Relaxed structures: R-3m Bi3Se4(0001) on Pm-3n V3Sb(111)

7 cells of Bi3Se4(0001) on 3 of V3Sb(111), with [1-540] along [1-21]; the film is strained by +4.8% and +4.8% in the plane and −8.6% along its normal. The learned potential PET-MAD placed the film on the substrate, for up to three pairs of terminations. DFT then relaxed up to 6 Å on each side of the interface, with the rest of the substrate held and the rest of the film rigid, and the same atoms of each slab alone.

The strained slab of R-3m Bi3Se4(0001) alone (21 Bi and 28 Se atoms), relaxed in r2SCAN+rVV10:
49
Lattice="0 11.999 0 -10.3915 -5.9995 0 0 0 22.4" pbc="T T F"
Se -6.01 -2.683 6.589
Se -3.04 0.744 6.587
Se -7.497 1.601 6.59
Se -0.069 4.176 6.586
Se -4.526 5.031 6.585
Se -8.983 5.889 6.59
Se -1.557 8.461 6.585
Bi -8.488 -3.538 7.84
Bi -5.513 -0.115 7.84
Bi -9.967 0.747 7.839
Bi -2.545 3.318 7.839
Bi -6.997 4.176 7.839
Bi -4.029 7.6 7.839
Bi -1.063 11.032 7.838
Se -3.536 -1.83 9.711
Se -7.987 -0.969 9.708
Se -0.567 1.603 9.708
Se -5.018 2.463 9.71
Se -9.471 3.314 9.707
Se -2.052 5.886 9.709
Se -6.503 6.742 9.708
Bi -6.008 -2.682 11.199
Bi -3.038 0.747 11.199
Bi -7.492 1.604 11.199
Bi -0.07 4.175 11.199
Bi -4.523 5.032 11.199
Bi -8.976 5.889 11.199
Bi -1.554 8.46 11.199
Se -8.482 -3.54 12.702
Se -5.513 -0.112 12.702
Se -9.966 0.745 12.702
Se -2.544 3.317 12.702
Se -6.997 4.174 12.702
Se -4.028 7.602 12.702
Se -1.059 11.03 12.702
Bi -3.533 -1.826 14.563
Bi -7.986 -0.969 14.563
Bi -0.564 1.602 14.563
Bi -5.017 2.459 14.563
Bi -9.471 3.316 14.563
Bi -2.048 5.887 14.563
Bi -6.502 6.744 14.563
Se -6.008 -2.685 15.815
Se -3.039 0.743 15.815
Se -7.493 1.6 15.815
Se -0.07 4.171 15.815
Se -4.524 5.028 15.815
Se -8.977 5.886 15.815
Se -1.555 8.457 15.815
